Relaxed structures from a DFT study of F on O's site in amorphous InGaZnO4 of low density (5.53 g/cm³)

They can include metastable forms and reference structures, such as a clean host or a free molecule. Learned potentials proposed many of the starting structures, and made any amorphous part.

A periodic cell (1 F, 24 Ga, 24 In, 95 O and 24 Zn atoms, charge +1), relaxed in r2SCAN:
168
Lattice="12.9385 0 0 0 12.9385 0 0 0 12.9385" pbc="T T T"
O 10.419 4.215 0.041
O 4.804 5.051 0.02
O 9.19 11.627 0.011
O 0.986 8.104 0.341
Ga 7.417 11.161 0.375
O 3.955 9.896 0.51
Ga 3.176 0.594 0.593
O 9.823 7.169 0.608
O 5.648 2.128 0.819
O 1.373 0.101 0.946
Ga 9.428 0.359 0.906
Zn 0.721 1.874 0.944
O 7.448 5.074 0.85
O 2.167 5.297 0.87
O 2.788 2.402 1.186
O 12.817 3.516 1.226
O 11.288 0.117 1.39
O 5.565 7.592 1.381
In 12.875 11.57 1.408
Zn 6.217 3.774 1.617
In 4.08 6.147 1.662
Zn 11.25 7.709 1.659
O 1.639 10.232 1.723
O 4.328 12.65 1.65
O 7.781 12.865 1.805
In 10.849 3.542 1.959
O 6.85 10.367 1.962
Ga 0.793 4.853 2.122
In 8.589 6.297 2.103
F 11.744 9.56 2.19
In 1.226 8.215 2.431
In 3.662 10.822 2.383
In 5.932 0.842 2.514
O 9.737 1.895 2.546
O 12.784 6.486 2.456
Ga 6.298 8.776 2.651
O 4.645 4.427 2.814
Ga 3.269 3.128 2.873
O 9.322 4.575 3.04
O 2.925 7.215 2.999
Zn 10.98 0.349 3.303
O 6.91 2.72 3.274
O 10.289 7.232 3.349
Zn 7.763 11.6 3.342
O 7.443 7.509 3.397
O 1.737 3.96 3.476
O 12.581 11.686 3.638
O 4.284 1.833 3.691
Ga 8.678 2.956 3.725
O 11.976 4.264 3.65
O 4.844 9.42 3.716
Ga 11.539 6.026 3.946
Ga 12.102 10 4.115
O 0.503 8.792 4.261
O 3.427 11.72 4.258
O 6.22 12.565 4.263
Zn 9.132 8.445 4.422
O 9.646 12.454 4.438
Zn 3.959 7.763 4.468
O 8.084 10.101 4.527
Ga 3.301 0.561 4.643
O 1.567 1.18 4.582
In 0.291 2.897 4.719
In 5.629 3.592 4.737
O 11.808 1.319 4.862
Zn 5.035 10.883 5.097
Zn 7.031 6.701 5.303
O 10.739 9.712 5.251
O 7.178 4.798 5.399
O 9.097 2.601 5.471
In 0.245 12.697 5.512
O 12.084 6.464 5.617
Ga 9.225 11.054 5.593
O 3.807 3.809 5.682
O 5.203 7.08 5.734
Zn 0.705 7.639 5.817
O 8.647 7.422 6
In 10.086 0.881 6.129
O 2.555 7.024 6.137
In 6.332 0.335 6.234
Zn 2.674 5.148 6.278
O 3.976 0.807 6.371
O 6.204 2.401 6.506
O 12.888 3.877 6.532
O 1.609 11.503 6.594
O 8.338 12.661 6.694
O 11.496 11.955 6.774
In 8.144 3.774 6.934
O 5.599 11.379 6.868
Ga 11.769 5.315 7.004
Ga 4.149 7.468 7.17
O 0.257 8.812 7.263
O 3.978 9.284 7.293
O 9.17 10.205 7.328
O 0.652 0.951 7.426
In 11.415 9.893 7.398
In 4.214 2.754 7.45
Ga 8.819 8.328 7.514
O 10.134 4.771 7.622
In 2.566 0.048 7.744
In 1.983 9.913 7.821
Zn 12.537 2.548 7.859
O 10.903 1.476 8.017
O 2.575 4.33 8.046
O 10.536 8.106 8.241
Zn 8.22 11.596 8.294
O 12.786 5.968 8.41
Ga 4.945 10.502 8.453
O 8.134 2.428 8.613
O 7.417 8.109 8.659
In 12.256 12.717 8.678
O 7.715 5.015 8.831
O 4.497 6.688 8.838
O 3.318 11.388 8.947
O 3.301 1.552 8.978
O 5.224 3.735 9.048
Zn 0.225 7.746 9.007
Ga 1.131 4.862 9.069
O 2.041 8.404 9.236
O 12.484 10.673 9.173
Zn 6.497 6.485 9.275
O 6.542 11.169 9.347
Ga 9.539 5.045 9.361
O 0.244 3.315 9.62
In 9.648 1.518 9.744
Ga 6.878 3.273 9.664
Zn 3.764 4.798 9.708
O 8.586 12.613 9.93
Ga 3.605 7.95 10.026
O 4.962 9.239 10.028
Ga 10.436 8.206 10.099
O 0.985 12.933 10.091
O 2.15 5.781 10.315
In 7.296 9.301 10.319
In 1.695 1.929 10.437
O 10.126 3.537 10.393
O 9.419 9.697 10.444
O 11.062 0.096 10.46
O 6.293 1.471 10.481
O 9.86 6.472 10.489
Ga 6.834 12.613 10.509
Zn 4.443 1.783 10.64
O 12.212 8.379 10.657
Zn 2.604 11.881 10.735
Ga 12.863 10.109 10.923
O 3.195 3.276 11.057
O 6.319 6.956 11.234
Zn 9.932 11.489 11.194
O 7.188 3.971 11.359
O 1.717 10.31 11.391
In 11.974 3.619 11.542
Zn 12.568 0.058 11.697
O 3.27 0.52 11.692
O 12.514 5.583 11.797
O 3.304 7.781 11.873
O 0.143 1.919 11.974
In 1.426 6.441 12.124
Zn 8.829 3.503 12.246
Ga 6.468 5.449 12.249
Zn 10.691 6.114 12.25
O 7.011 9.618 12.285
O 12.194 11.174 12.299
O 6.454 12.379 12.257
O 8.852 1.57 12.489
In 5.263 8.552 12.467
Zn 6.892 1.364 12.583
Zn 3.368 3.784 12.856
Ga 2.298 9.39 12.85

A periodic cell (1 F, 24 Ga, 24 In, 95 O and 24 Zn atoms, charge +1), relaxed in HSE06:
168
Lattice="12.9385 0 0 0 12.9385 0 0 0 12.9385" pbc="T T T"
O 10.424 4.197 0.035
O 4.798 5.04 0.042
O 1.033 8.085 0.34
Ga 7.414 11.126 0.351
O 3.959 9.864 0.528
Ga 3.17 0.585 0.592
O 9.828 7.14 0.632
O 5.668 2.114 0.847
Ga 9.422 0.321 0.903
Zn 0.737 1.892 0.929
O 7.425 5.083 0.875
O 2.167 5.291 0.875
O 1.369 0.107 0.952
O 2.794 2.395 1.188
O 12.807 3.512 1.258
O 11.264 0.081 1.403
O 5.55 7.572 1.4
In 12.882 11.578 1.411
Zn 6.224 3.76 1.647
O 4.326 12.638 1.64
In 4.082 6.12 1.686
Zn 11.23 7.721 1.689
O 1.635 10.226 1.718
O 7.782 12.859 1.812
O 6.889 10.33 1.942
In 10.841 3.554 1.962
Ga 0.793 4.848 2.126
In 8.586 6.286 2.111
F 11.738 9.565 2.197
In 1.245 8.208 2.422
In 3.644 10.824 2.374
In 5.926 0.831 2.522
O 12.799 6.487 2.46
O 9.759 1.909 2.571
Ga 6.299 8.765 2.647
O 4.641 4.411 2.833
Ga 3.268 3.117 2.878
O 9.303 4.564 3.028
O 2.933 7.211 2.993
Zn 10.979 0.359 3.308
O 6.911 2.706 3.306
Zn 7.758 11.581 3.327
O 10.294 7.213 3.367
O 7.448 7.503 3.391
O 1.732 3.944 3.475
O 12.601 11.686 3.643
O 4.271 1.819 3.693
Ga 8.685 2.948 3.733
O 11.966 4.271 3.655
O 4.846 9.432 3.694
Ga 11.568 6.036 3.953
Ga 12.127 10.005 4.117
O 0.513 8.784 4.243
O 3.42 11.728 4.239
O 6.219 12.558 4.254
Zn 9.136 8.436 4.429
Zn 3.961 7.782 4.462
O 8.12 10.107 4.515
O 9.667 12.463 4.46
Ga 3.282 0.561 4.649
O 1.553 1.189 4.608
In 0.275 2.901 4.716
In 5.638 3.574 4.758
O 11.811 1.323 4.872
Zn 5.022 10.898 5.081
Zn 7.028 6.695 5.31
O 10.769 9.72 5.255
O 7.157 4.792 5.442
O 9.095 2.612 5.483
In 0.233 12.705 5.519
O 12.104 6.457 5.625
Ga 9.259 11.05 5.582
O 3.836 3.812 5.708
O 5.204 7.107 5.73
Zn 0.711 7.651 5.819
O 8.632 7.441 6.012
In 10.081 0.89 6.121
O 2.562 7.021 6.138
In 6.342 0.328 6.215
Zn 2.688 5.144 6.294
O 3.958 0.805 6.372
O 6.196 2.373 6.509
O 12.873 3.871 6.526
O 1.599 11.514 6.592
O 8.335 12.683 6.685
O 11.503 11.954 6.781
In 8.154 3.781 6.944
O 5.597 11.392 6.853
Ga 11.775 5.316 7.012
Ga 4.148 7.485 7.161
O 0.263 8.835 7.26
O 3.969 9.301 7.258
O 9.176 10.22 7.316
O 0.644 0.939 7.443
In 11.422 9.905 7.402
In 4.224 2.738 7.453
Ga 8.822 8.35 7.516
O 10.137 4.785 7.631
In 2.556 0.054 7.733
In 1.995 9.919 7.795
Zn 12.545 2.544 7.857
O 10.903 1.472 7.999
O 2.566 4.332 8.055
O 10.535 8.137 8.243
Zn 8.213 11.613 8.271
O 12.797 5.977 8.408
Ga 4.936 10.521 8.427
O 8.134 2.452 8.62
O 7.442 8.113 8.678
In 12.252 12.716 8.679
O 7.715 5.019 8.841
O 4.496 6.701 8.824
O 3.307 11.399 8.925
O 3.284 1.554 8.968
Zn 0.231 7.764 9.007
O 5.218 3.715 9.056
Ga 1.128 4.869 9.077
O 2.055 8.418 9.21
O 12.451 10.687 9.188
Zn 6.503 6.502 9.288
O 6.539 11.199 9.331
Ga 9.534 5.047 9.367
O 0.245 3.321 9.619
In 9.656 1.526 9.704
Ga 6.876 3.281 9.676
Zn 3.756 4.798 9.694
O 8.586 12.638 9.909
Ga 3.619 7.976 10.002
O 4.978 9.254 9.956
O 0.973 0.01 10.098
Ga 10.424 8.222 10.096
O 2.142 5.781 10.326
In 7.267 9.339 10.294
O 11.054 0.111 10.446
In 1.687 1.935 10.431
O 10.132 3.53 10.386
O 9.392 9.701 10.437
O 6.286 1.476 10.493
O 9.878 6.477 10.483
Ga 6.84 12.632 10.496
Zn 4.429 1.777 10.624
O 12.199 8.399 10.651
Zn 2.59 11.887 10.72
Ga 12.858 10.121 10.928
O 3.179 3.27 11.056
Zn 9.907 11.503 11.166
O 6.286 6.929 11.25
O 7.202 3.976 11.366
O 1.715 10.309 11.389
In 11.971 3.626 11.534
Zn 12.554 0.073 11.689
O 3.268 0.515 11.695
O 12.522 5.572 11.819
O 3.325 7.804 11.839
O 0.139 1.939 11.969
In 1.433 6.424 12.131
Zn 8.843 3.466 12.235
Zn 10.683 6.102 12.248
O 6.47 12.356 12.237
Ga 6.46 5.429 12.268
O 6.976 9.598 12.259
O 12.216 11.188 12.309
O 8.845 1.551 12.521
In 5.264 8.508 12.492
Zn 6.89 1.328 12.604
Ga 2.315 9.382 12.831
Zn 3.367 3.777 12.853
O 9.177 11.605 12.932

A periodic cell (1 F, 24 Ga, 24 In, 95 O and 24 Zn atoms, charge -1), relaxed in r2SCAN:
168
Lattice="12.9385 0 0 0 12.9385 0 0 0 12.9385" pbc="T T T"
O 10.516 4.209 0.071
Ga 2.092 9.633 0.154
O 1.1 8.072 0.358
O 3.879 10.059 0.364
Ga 7.287 11.249 0.36
O 1.222 0.041 0.543
Ga 3.026 0.455 0.522
O 9.691 7.138 0.53
O 5.534 2.233 0.748
O 7.455 5.045 0.739
O 2.202 5.217 0.843
In 10.719 10.851 0.879
Zn 0.722 1.822 0.962
Ga 9.231 0.635 1.055
O 2.767 2.309 1.228
O 5.522 7.636 1.297
O 10.948 12.869 1.421
In 4.074 6.113 1.526
Zn 6.293 3.795 1.64
Zn 10.46 8.478 1.606
O 4.228 12.65 1.651
O 12.854 3.286 1.78
O 7.629 12.877 1.798
In 10.806 3.601 2.039
In 8.533 6.266 2.042
O 1.772 10.085 1.95
O 6.806 10.4 1.957
Ga 0.943 4.814 2.12
In 3.656 10.792 2.43
In 5.803 0.841 2.504
O 9.672 1.902 2.523
In 1.229 8.098 2.499
O 0.019 6.322 2.606
Ga 6.265 8.774 2.584
F 12.178 9.054 2.621
O 4.649 4.395 2.743
Ga 3.249 3.109 2.876
O 9.107 4.513 2.928
O 2.991 7.099 2.963
O 6.833 2.669 3.248
O 10.23 7.203 3.215
Zn 11.157 0.11 3.332
O 7.379 7.485 3.339
Zn 7.72 11.609 3.387
O 1.797 4.003 3.584
O 4.257 1.824 3.722
Ga 8.602 2.919 3.708
O 4.863 9.422 3.714
O 11.602 4.282 3.91
Ga 11.584 6.12 3.871
O 12.6 11.74 3.91
Ga 12.548 9.994 4.245
Zn 9.128 8.321 4.341
O 3.435 11.745 4.299
O 6.201 12.556 4.268
Zn 3.97 7.721 4.401
O 8.329 10.053 4.357
In 0.172 2.919 4.538
O 1.012 8.864 4.478
O 9.627 12.459 4.467
O 1.542 1.24 4.646
Ga 3.247 0.574 4.683
In 5.568 3.625 4.723
O 11.757 1.337 4.848
Zn 4.987 10.878 5.134
O 7.151 4.821 5.325
Zn 6.987 6.719 5.269
O 11.043 9.656 5.285
O 9.049 2.614 5.436
Ga 9.583 10.884 5.398
O 12.062 6.573 5.582
In 0.224 12.772 5.635
O 3.77 3.839 5.686
O 5.179 7.112 5.709
Zn 0.763 7.604 5.897
O 8.616 7.429 5.967
In 10.024 0.89 6.129
In 6.279 0.374 6.233
Zn 2.291 4.886 6.231
O 2.497 6.803 6.249
O 3.985 0.799 6.396
O 0.154 3.985 6.426
O 6.164 2.464 6.481
O 1.592 11.505 6.675
O 8.227 0.015 6.838
In 8.131 3.822 6.872
Ga 11.807 5.346 6.911
O 5.598 11.343 6.886
O 11.43 12.019 6.871
Ga 4.064 7.347 7.134
O 9.183 10.262 7.171
O 3.952 9.195 7.319
In 4.192 2.797 7.442
Ga 8.801 8.403 7.446
O 0.281 8.773 7.355
In 11.474 9.921 7.436
O 0.683 0.968 7.487
O 10.19 4.784 7.564
Zn 12.618 2.615 7.741
In 2.594 0.021 7.79
O 10.952 1.606 7.929
In 2.001 9.882 7.851
O 2.567 4.238 8.088
O 10.488 8.161 8.214
Zn 8.164 11.6 8.151
O 12.79 5.949 8.379
Ga 4.961 10.441 8.46
O 8.155 2.519 8.564
O 7.395 8.189 8.584
O 7.746 5.094 8.733
O 4.508 6.644 8.813
In 12.257 12.814 8.765
O 3.289 1.562 8.967
O 5.236 3.77 9.023
O 3.342 11.351 8.982
Ga 1.13 4.842 9.056
Zn 0.272 7.692 9.059
O 12.493 10.739 9.149
Zn 6.503 6.532 9.191
Ga 9.561 5.1 9.298
O 6.587 11.149 9.339
O 2.037 8.451 9.366
In 9.685 1.608 9.626
O 0.234 3.295 9.573
Ga 6.891 3.321 9.612
Zn 3.757 4.741 9.775
O 8.651 12.652 9.842
Ga 3.637 7.878 10.011
O 4.97 9.217 10.019
Ga 10.395 8.207 10.072
O 1 0.016 10.167
O 2.139 5.748 10.285
In 7.301 9.252 10.347
O 6.337 1.481 10.388
O 10.09 3.608 10.37
O 9.394 9.704 10.443
O 11.139 0.372 10.512
Zn 4.466 1.679 10.544
In 1.701 1.956 10.499
O 9.922 6.463 10.491
Ga 6.906 12.618 10.454
O 12.172 8.365 10.618
Zn 2.588 11.826 10.76
Ga 12.781 10.093 10.867
Zn 9.949 11.633 11.024
O 3.288 3.207 11.106
O 6.446 7.037 11.152
O 7.207 4.024 11.284
In 11.943 3.656 11.429
O 1.539 10.397 11.525
O 3.368 0.449 11.646
O 12.589 5.577 11.844
O 3.469 7.545 11.816
Zn 12.75 0.008 11.924
O 0.159 2.072 12.019
O 11.775 11.171 11.984
In 1.548 6.43 12.141
Ga 6.481 5.517 12.152
O 6.4 12.462 12.187
Zn 8.831 3.651 12.288
Zn 10.831 6.186 12.332
O 6.938 9.692 12.287
In 5.152 8.663 12.418
Zn 6.77 1.465 12.472
O 8.688 1.739 12.597
O 4.838 5.046 12.838
O 9.047 11.766 12.828
Zn 3.895 3.362 12.907

A periodic cell (1 F, 24 Ga, 24 In, 95 O and 24 Zn atoms, charge -1), relaxed in HSE06:
168
Lattice="12.9385 0 0 0 12.9385 0 0 0 12.9385" pbc="T T T"
O 10.49 4.215 0.058
Ga 2.119 9.601 0.14
Ga 7.284 11.221 0.343
O 1.141 8.042 0.355
O 3.901 10.014 0.369
O 1.221 0.063 0.547
Ga 3.025 0.45 0.522
O 9.688 7.123 0.545
O 5.527 2.21 0.765
O 7.448 5.035 0.768
Zn 0.743 1.863 0.922
O 2.213 5.225 0.856
In 10.706 10.842 0.87
Ga 9.214 0.626 1.076
O 2.773 2.3 1.232
O 5.508 7.61 1.315
O 10.91 12.84 1.451
O 12.826 3.371 1.591
Zn 6.268 3.781 1.645
In 4.07 6.09 1.572
Zn 10.468 8.466 1.605
O 4.226 12.633 1.642
O 7.613 12.87 1.805
O 1.793 10.065 1.933
O 6.831 10.367 1.939
In 10.814 3.595 2.016
In 8.55 6.249 2.045
Ga 0.925 4.811 2.11
In 3.654 10.786 2.42
In 5.793 0.827 2.507
O 9.671 1.919 2.509
In 1.243 8.093 2.491
O 0.044 6.335 2.618
Ga 6.266 8.756 2.579
F 12.195 9.077 2.613
O 4.638 4.372 2.773
Ga 3.244 3.087 2.887
O 9.144 4.519 2.949
O 2.993 7.093 2.982
O 10.247 7.189 3.219
O 6.843 2.663 3.256
O 7.389 7.47 3.326
Zn 11.175 0.083 3.35
Zn 7.708 11.584 3.374
O 1.755 3.94 3.549
O 4.246 1.796 3.721
Ga 8.616 2.924 3.704
O 4.87 9.432 3.697
O 11.674 4.264 3.844
Ga 11.603 6.104 3.861
O 12.623 11.739 3.934
Ga 12.569 9.992 4.24
Zn 9.126 8.293 4.341
O 8.382 10.048 4.321
O 3.434 11.745 4.283
O 6.204 12.551 4.264
Zn 3.946 7.769 4.419
O 1.018 8.853 4.466
O 9.643 12.458 4.495
In 0.177 2.921 4.626
Ga 3.232 0.562 4.698
O 1.535 1.238 4.703
In 5.598 3.591 4.727
O 11.758 1.332 4.86
Zn 4.98 10.893 5.127
Zn 6.988 6.706 5.266
O 11.076 9.662 5.295
O 9.05 2.629 5.437
O 7.136 4.809 5.369
Ga 9.612 10.869 5.384
O 12.065 6.539 5.578
O 3.799 3.801 5.667
O 5.191 7.146 5.704
In 0.208 12.771 5.661
Zn 0.738 7.608 5.894
O 8.598 7.448 5.978
In 10.014 0.898 6.12
In 6.286 0.368 6.22
Zn 2.519 5.02 6.244
O 2.542 6.905 6.231
O 3.969 0.788 6.408
O 6.151 2.437 6.481
O 0.03 3.938 6.475
O 1.592 11.514 6.679
O 8.22 0.059 6.847
In 8.148 3.823 6.888
Ga 11.78 5.343 6.927
O 5.61 11.364 6.876
O 11.438 12.007 6.887
Ga 4.118 7.425 7.141
O 9.175 10.275 7.151
O 3.963 9.255 7.293
In 4.195 2.771 7.435
Ga 8.8 8.425 7.446
O 0.29 8.791 7.35
In 11.485 9.927 7.437
O 0.656 0.951 7.519
O 10.152 4.815 7.581
In 2.57 0.032 7.795
Zn 12.574 2.59 7.789
In 2.009 9.892 7.834
O 10.916 1.577 7.928
O 2.571 4.266 8.049
Zn 8.175 11.627 8.137
O 10.485 8.196 8.211
O 12.799 5.969 8.359
Ga 4.958 10.483 8.451
O 8.15 2.544 8.582
O 7.421 8.196 8.61
O 7.726 5.092 8.762
O 4.519 6.676 8.796
In 12.243 12.795 8.779
O 3.26 1.577 8.957
O 5.216 3.75 9.018
Ga 1.124 4.846 9.021
O 3.336 11.373 8.972
Zn 0.279 7.71 9.06
Zn 6.512 6.555 9.224
O 12.484 10.735 9.16
Ga 9.538 5.095 9.321
O 2.059 8.46 9.331
O 6.587 11.181 9.326
In 9.68 1.609 9.618
O 0.243 3.313 9.578
Ga 6.875 3.335 9.62
Zn 3.738 4.731 9.761
O 8.645 12.67 9.839
Ga 3.652 7.906 9.996
O 4.986 9.236 9.978
Ga 10.385 8.222 10.065
O 0.997 0.018 10.171
O 2.126 5.734 10.273
In 7.286 9.306 10.327
O 6.318 1.486 10.399
O 10.106 3.6 10.366
O 9.381 9.713 10.436
Ga 6.906 12.638 10.447
O 11.125 0.366 10.497
Zn 4.442 1.67 10.534
In 1.683 1.959 10.488
O 9.921 6.476 10.48
O 12.16 8.378 10.61
Zn 2.577 11.825 10.759
Ga 12.776 10.097 10.877
Zn 9.942 11.643 11.028
O 3.267 3.197 11.107
O 6.413 7.014 11.185
O 7.197 4.025 11.295
In 11.947 3.67 11.45
O 1.537 10.386 11.532
O 3.371 0.437 11.651
O 12.591 5.581 11.85
O 3.473 7.549 11.784
Zn 12.757 0.004 11.924
O 0.142 2.063 11.981
O 11.774 11.176 11.989
In 1.564 6.401 12.138
Ga 6.475 5.501 12.185
O 6.409 12.44 12.175
Zn 8.822 3.62 12.286
Zn 10.815 6.182 12.317
O 6.919 9.672 12.267
In 5.166 8.61 12.431
Zn 6.756 1.435 12.488
O 8.671 1.721 12.62
O 9.036 11.75 12.83
Zn 3.873 3.365 12.907
O 4.844 5.028 12.892

A periodic cell (24 Ga, 24 In, 96 O and 24 Zn atoms), relaxed in r2SCAN:
168
Lattice="12.9385 0 0 0 12.9385 0 0 0 12.9385" pbc="T T T"
O 9.195 11.395 0.033
O 10.475 4.264 0.051
Ga 2.163 9.664 0.159
O 3.943 10.122 0.326
O 1.043 8.151 0.352
Ga 7.357 11.169 0.422
Ga 3.013 0.449 0.548
O 1.202 0.055 0.559
O 9.899 7.24 0.591
O 5.606 2.284 0.743
O 7.498 5.164 0.776
O 2.163 5.316 0.841
Zn 0.734 1.871 0.918
In 11.031 11.022 0.929
Ga 9.247 0.743 1.199
O 2.78 2.324 1.202
O 12.822 3.457 1.413
O 5.444 7.66 1.387
O 10.984 0.07 1.451
In 4.029 6.117 1.548
Zn 6.306 3.899 1.637
Zn 11.293 7.773 1.727
O 4.248 12.708 1.674
O 7.684 12.841 1.769
In 10.841 3.631 2.009
O 1.914 10.103 1.972
O 6.596 10.424 1.989
Ga 0.867 4.875 2.076
In 8.632 6.375 2.05
O 11.645 9.58 2.198
In 3.854 10.795 2.428
In 5.847 0.931 2.469
O 12.783 6.42 2.484
In 1.258 8.177 2.471
O 9.672 1.996 2.581
Ga 6.237 8.76 2.7
O 4.63 4.419 2.753
Ga 3.234 3.129 2.856
O 9.237 4.622 2.979
O 2.877 7.021 3.02
O 6.89 2.774 3.207
Zn 11.191 0.184 3.391
O 10.283 7.178 3.363
O 7.438 7.52 3.354
Zn 7.593 11.619 3.399
O 1.729 3.984 3.492
O 4.27 1.871 3.711
Ga 8.625 3.069 3.771
O 11.797 4.219 3.826
O 4.798 9.319 3.82
O 12.575 11.758 3.865
Ga 11.569 6.024 3.979
Ga 12.136 10.024 3.974
O 6.276 12.785 4.21
O 0.476 8.756 4.266
O 3.535 11.716 4.311
Zn 3.945 7.572 4.428
Zn 9.209 8.445 4.407
O 8.164 10.104 4.413
O 9.659 12.499 4.45
Ga 3.331 0.552 4.664
O 1.608 1.194 4.654
In 0.285 2.894 4.684
In 5.596 3.596 4.711
O 11.824 1.338 4.911
Zn 7.049 6.686 5.248
O 10.789 9.725 5.221
O 7.213 4.774 5.302
O 9.094 2.633 5.471
Zn 4.616 10.579 5.461
Ga 9.305 11.034 5.512
O 12.103 6.479 5.646
In 0.277 12.695 5.607
O 3.802 3.837 5.68
O 5.225 7.045 5.73
Zn 0.733 7.649 5.8
O 8.635 7.443 5.967
In 10.072 0.899 6.125
O 2.552 6.973 6.142
In 6.299 0.322 6.207
Zn 2.561 5.082 6.29
O 4.028 0.817 6.392
O 6.212 2.436 6.494
O 0.085 3.906 6.527
O 1.724 11.497 6.599
O 8.3 12.725 6.71
In 8.119 3.776 6.917
O 5.586 11.366 6.93
O 11.494 11.974 6.878
Ga 11.811 5.285 6.989
Ga 4.132 7.473 7.128
O 3.953 9.324 7.186
O 0.285 8.779 7.271
In 11.456 9.894 7.326
O 9.163 10.229 7.256
In 4.235 2.789 7.442
O 0.699 0.918 7.486
Ga 8.81 8.368 7.47
O 10.169 4.759 7.598
In 2.625 0.042 7.771
Zn 12.613 2.544 7.821
In 1.93 9.948 7.909
O 10.95 1.527 7.977
O 2.615 4.297 8.072
O 10.532 8.137 8.188
Zn 8.203 11.589 8.245
O 12.794 5.933 8.424
Ga 4.965 10.488 8.509
O 8.169 2.444 8.611
O 7.418 8.132 8.618
O 7.738 5.033 8.777
O 4.513 6.693 8.777
In 12.289 12.739 8.761
O 3.309 1.577 8.966
O 5.26 3.761 9.042
Zn 0.263 7.702 8.98
O 3.341 11.373 8.994
Ga 1.163 4.847 9.063
O 12.682 10.664 9.086
Zn 6.494 6.494 9.19
Ga 9.562 5.06 9.324
O 2.06 8.418 9.291
O 6.599 11.14 9.387
O 0.278 3.305 9.596
Ga 6.911 3.289 9.648
In 9.727 1.558 9.692
Zn 3.778 4.727 9.795
O 8.668 12.623 9.907
Ga 3.636 7.874 10.024
Ga 10.426 8.199 10.04
O 4.967 9.214 9.977
O 1.035 0.005 10.16
O 2.183 5.761 10.296
O 6.345 1.456 10.443
O 10.126 3.573 10.394
In 7.301 9.211 10.367
O 9.404 9.678 10.41
O 11.156 0.23 10.526
In 1.722 1.954 10.493
O 9.884 6.471 10.473
Ga 6.915 12.599 10.495
Zn 4.476 1.676 10.555
O 12.204 8.34 10.588
Ga 12.879 10.04 10.83
Zn 2.629 11.841 10.777
O 3.307 3.207 11.113
Zn 9.948 11.528 11.087
O 6.409 7.024 11.156
O 7.211 3.998 11.332
In 11.991 3.675 11.496
O 1.62 10.37 11.503
O 3.387 0.452 11.673
O 12.582 5.62 11.804
O 3.438 7.609 11.839
Zn 12.793 12.934 11.869
O 0.15 2.022 11.966
O 11.877 11.087 11.988
In 1.521 6.485 12.124
Zn 8.862 3.603 12.248
Ga 6.506 5.521 12.177
Zn 10.782 6.182 12.248
O 6.538 12.421 12.247
O 6.969 9.629 12.32
Zn 6.823 1.438 12.502
In 5.17 8.644 12.474
O 8.759 1.683 12.613
Zn 3.956 3.343 12.899
O 4.867 5.046 12.882
